Relaxed structures from a DFT study of an adlayer of atomic C on Al/Ir-terminated IrAl(110)

They can include metastable forms and reference structures, such as a clean host or a free molecule. Learned potentials proposed many of the starting structures, and made any amorphous part.

A slab (Al32C12Ir32), relaxed in rev-vdW-DF2 with the first 32 atoms held:
76
Lattice="10.4141 0 0 -3.4714 9.8185 0 0 0 22.5" pbc="T T F"
Ir 0.868 1.227 6
Al 3.471 1.227 6
Ir 6.075 1.227 6
Al 8.678 1.227 6
Al 0 3.682 6
Ir 2.603 3.682 6
Al 5.207 3.682 6
Ir 7.81 3.682 6
Ir -0.868 6.136 6
Al 1.736 6.136 6
Ir 4.339 6.136 6
Al 6.943 6.136 6
Al -1.736 8.591 6
Ir 0.868 8.591 6
Al 3.471 8.591 6
Ir 6.075 8.591 6
Al 0 0 8.126
Ir 2.603 0 8.126
Al 5.207 0 8.126
Ir 7.81 0 8.126
Ir -0.868 2.455 8.126
Al 1.736 2.455 8.126
Ir 4.339 2.455 8.126
Al 6.943 2.455 8.126
Al -1.736 4.909 8.126
Ir 0.868 4.909 8.126
Al 3.471 4.909 8.126
Ir 6.075 4.909 8.126
Ir -2.603 7.364 8.126
Al 0 7.364 8.126
Ir 2.603 7.364 8.126
Al 5.207 7.364 8.126
Ir 7.763 3.655 10.068
Al 3.553 1.249 10.217
Ir 2.592 3.697 10.157
Ir -0.748 6.022 10.209
Ir 6.143 8.528 10.191
Ir 0.992 1.137 10.279
Ir 6.12 1.26 10.298
Al -0.113 3.421 10.292
Al 5.214 3.718 10.267
Ir 4.423 6.145 10.258
Al 7.056 6.085 10.29
Al -1.698 8.453 10.313
Ir 0.881 8.559 10.311
Al 3.469 8.614 10.308
Al 8.754 1.131 10.43
Al 1.893 6.194 10.411
C 0.815 4.771 11.393
C 8.8 2.886 11.692
C 5.659 9.476 12.054
Al 5.628 7.33 12.335
Ir 2.725 0.139 12.391
C 6.421 1.772 12.389
Al 0.256 7.264 12.445
C 1.058 1.401 12.492
Ir 4.436 2.425 12.475
Al 1.796 3.237 12.46
Ir 3.091 7.315 12.548
Ir 7.028 3.709 12.615
Al 4.5 5.104 12.626
Ir 8.147 6.408 12.675
Al -0.745 4.364 12.82
C -1.574 8.19 12.882
Al 8.402 1.411 12.989
C 6.446 5.537 13.049
Al 2.605 9.687 13.058
C 4.271 0.543 13.348
Al -3.148 9.438 13.253
C 3.502 3.711 13.66
C 1.7 6.582 13.662
Ir 4.788 8.948 14.039
Ir 0.089 1.947 14.244
Ir 2.069 4.831 14.332
C 0.485 3.853 14.501
C 9.454 0.459 14.766

A slab (Al32C12Ir32), relaxed in rev-vdW-DF2 with the first 32 atoms held:
76
Lattice="10.4141 0 0 -3.4714 9.8185 0 0 0 22.5" pbc="T T F"
Ir 0.868 1.227 6
Al 3.471 1.227 6
Ir 6.075 1.227 6
Al 8.678 1.227 6
Al 0 3.682 6
Ir 2.603 3.682 6
Al 5.207 3.682 6
Ir 7.81 3.682 6
Ir -0.868 6.136 6
Al 1.736 6.136 6
Ir 4.339 6.136 6
Al 6.943 6.136 6
Al -1.736 8.591 6
Ir 0.868 8.591 6
Al 3.471 8.591 6
Ir 6.075 8.591 6
Al 0 0 8.126
Ir 2.603 0 8.126
Al 5.207 0 8.126
Ir 7.81 0 8.126
Ir -0.868 2.455 8.126
Al 1.736 2.455 8.126
Ir 4.339 2.455 8.126
Al 6.943 2.455 8.126
Al -1.736 4.909 8.126
Ir 0.868 4.909 8.126
Al 3.471 4.909 8.126
Ir 6.075 4.909 8.126
Ir -2.603 7.364 8.126
Al 0 7.364 8.126
Ir 2.603 7.364 8.126
Al 5.207 7.364 8.126
Ir 7.81 3.671 10.079
Al 3.582 1.191 10.198
Ir 2.704 3.628 10.192
Ir -0.881 6.104 10.237
Al -1.735 8.501 10.25
Ir 0.974 1.146 10.328
Ir 6.187 1.214 10.329
Al 0.018 3.577 10.296
Al 5.29 3.705 10.254
Al 1.721 6.059 10.293
Ir 4.351 6.125 10.257
Al 6.961 6.129 10.282
Ir 0.899 8.533 10.285
Al 3.486 8.571 10.287
Ir 6.064 8.614 10.252
Al 8.759 1.235 10.435
C 8.886 2.958 11.737
C 1.283 4.581 11.685
Ir 2.784 0.098 12.406
C 6.481 1.905 12.388
Ir 4.476 2.385 12.385
Al 1.964 2.734 12.369
Al 5.399 7.37 12.351
Al 0.073 7.471 12.434
Ir 2.778 7.071 12.547
Al 6.915 9.37 12.518
Ir 7.022 3.869 12.613
Al -0.674 4.621 12.592
Al 4.463 5.036 12.594
C 0.937 1.194 12.656
Ir 8.023 6.479 12.668
C -1.758 8.273 12.797
Al 2.873 9.766 12.945
C 6.319 5.639 13.12
C 4.452 0.429 13.173
Al 8.318 1.849 13.329
C 3.405 3.667 13.537
C 1.237 6.619 13.73
C 3.944 8.07 13.655
Ir 1.748 4.765 13.827
Ir 5.139 9.399 14.283
Ir 0.075 1.77 14.454
C 0.651 3.501 14.652
C 9.366 0.748 15.552

A slab (Al32C12Ir32), relaxed in rev-vdW-DF2 with the first 32 atoms held:
76
Lattice="10.4141 0 0 -3.4714 9.8185 0 0 0 22.5" pbc="T T F"
Ir 0.868 1.227 6
Al 3.471 1.227 6
Ir 6.075 1.227 6
Al 8.678 1.227 6
Al 0 3.682 6
Ir 2.603 3.682 6
Al 5.207 3.682 6
Ir 7.81 3.682 6
Ir -0.868 6.136 6
Al 1.736 6.136 6
Ir 4.339 6.136 6
Al 6.943 6.136 6
Al -1.736 8.591 6
Ir 0.868 8.591 6
Al 3.471 8.591 6
Ir 6.075 8.591 6
Al 0 0 8.126
Ir 2.603 0 8.126
Al 5.207 0 8.126
Ir 7.81 0 8.126
Ir -0.868 2.455 8.126
Al 1.736 2.455 8.126
Ir 4.339 2.455 8.126
Al 6.943 2.455 8.126
Al -1.736 4.909 8.126
Ir 0.868 4.909 8.126
Al 3.471 4.909 8.126
Ir 6.075 4.909 8.126
Ir -2.603 7.364 8.126
Al 0 7.364 8.126
Ir 2.603 7.364 8.126
Al 5.207 7.364 8.126
Ir 0.976 1.145 10.219
Al 3.541 1.251 10.24
Ir 2.582 3.687 10.166
Ir 7.694 3.707 10.216
Ir 4.371 6.194 10.209
Ir 6.086 8.618 10.239
Ir 6.082 1.231 10.302
Al 8.727 1.196 10.251
Al -0.087 3.494 10.273
Al 5.141 3.721 10.258
Ir -0.817 6.093 10.282
Al 6.983 6.15 10.266
Al 1.797 6.156 10.343
Al -1.753 8.523 10.272
Ir 0.868 8.574 10.331
Al 3.507 8.615 10.283
C 0.967 4.748 11.572
C 8.969 2.679 11.651
Al 5.295 7.275 12.274
Ir 2.51 0.304 12.426
C 0.714 1.386 12.358
Al 1.783 2.969 12.395
Ir 6.256 4.492 12.442
Ir 4.223 2.64 12.482
Al -1.166 4.613 12.495
Ir 2.721 7.31 12.532
Al -0.247 7.635 12.451
Al 2.18 9.673 12.452
Al 6.61 9.543 12.602
Al 7.468 1.714 12.656
Ir 7.88 6.617 12.653
C -2.077 8.518 12.878
C 4.132 0.768 13.239
C 6.051 2.861 13.303
Ir -0.648 2.324 13.627
C 3.23 4.028 13.599
C 1.127 6.898 13.561
Ir 1.521 5.022 13.725
C 6.285 6.07 13.664
Ir 4.365 9.191 13.79
C 3.993 7.323 14.127
C 0.072 3.919 14.268
Al 4.494 5.449 14.261
C 8.822 0.834 14.364

A slab (Al32C12Ir32), relaxed in rev-vdW-DF2 with the first 32 atoms held:
76
Lattice="10.4141 0 0 -3.4714 9.8185 0 0 0 22.5" pbc="T T F"
Ir 0.868 1.227 6
Al 3.471 1.227 6
Ir 6.075 1.227 6
Al 8.678 1.227 6
Al 0 3.682 6
Ir 2.603 3.682 6
Al 5.207 3.682 6
Ir 7.81 3.682 6
Ir -0.868 6.136 6
Al 1.736 6.136 6
Ir 4.339 6.136 6
Al 6.943 6.136 6
Al -1.736 8.591 6
Ir 0.868 8.591 6
Al 3.471 8.591 6
Ir 6.075 8.591 6
Al 0 0 8.126
Ir 2.603 0 8.126
Al 5.207 0 8.126
Ir 7.81 0 8.126
Ir -0.868 2.455 8.126
Al 1.736 2.455 8.126
Ir 4.339 2.455 8.126
Al 6.943 2.455 8.126
Al -1.736 4.909 8.126
Ir 0.868 4.909 8.126
Al 3.471 4.909 8.126
Ir 6.075 4.909 8.126
Ir -2.603 7.364 8.126
Al 0 7.364 8.126
Ir 2.603 7.364 8.126
Al 5.207 7.364 8.126
Ir 7.783 3.674 10.062
Al 3.542 1.183 10.191
Ir 2.637 3.635 10.203
Al 5.249 3.712 10.243
Ir -0.789 6.073 10.25
Ir 4.417 6.139 10.228
Ir 6.132 8.569 10.222
Ir 0.942 1.132 10.296
Ir 6.119 1.248 10.278
Al -0.036 3.546 10.313
Al 7.037 6.104 10.273
Al -1.719 8.468 10.295
Ir 0.896 8.533 10.305
Al 3.471 8.592 10.278
Al 8.751 1.183 10.419
Al 1.814 6.092 10.395
C 8.805 2.914 11.67
C 1.159 4.586 11.697
C 5.561 9.489 12.017
Ir 2.624 0.07 12.342
Al 5.616 7.275 12.309
C 6.398 1.752 12.362
Ir 4.39 2.365 12.387
Al 1.82 2.714 12.404
C 0.719 1.087 12.51
Ir 3.028 7.264 12.464
Al 0.106 7.41 12.452
Ir 6.997 3.682 12.598
Al 4.47 5.063 12.552
Ir 8.097 6.334 12.68
Al -0.736 4.358 12.79
Al 8.348 1.454 12.988
C -1.707 8.14 13.028
Al 2.559 9.656 12.957
C 6.396 5.488 13.067
C 4.227 0.468 13.241
C 3.389 3.674 13.49
C 1.575 6.8 13.617
Al -3.173 9.286 13.626
Ir 1.884 4.882 13.763
Ir 4.77 8.943 13.873
Ir 0 1.932 14.266
C 0.515 3.772 14.441
C 9.283 0.479 14.808
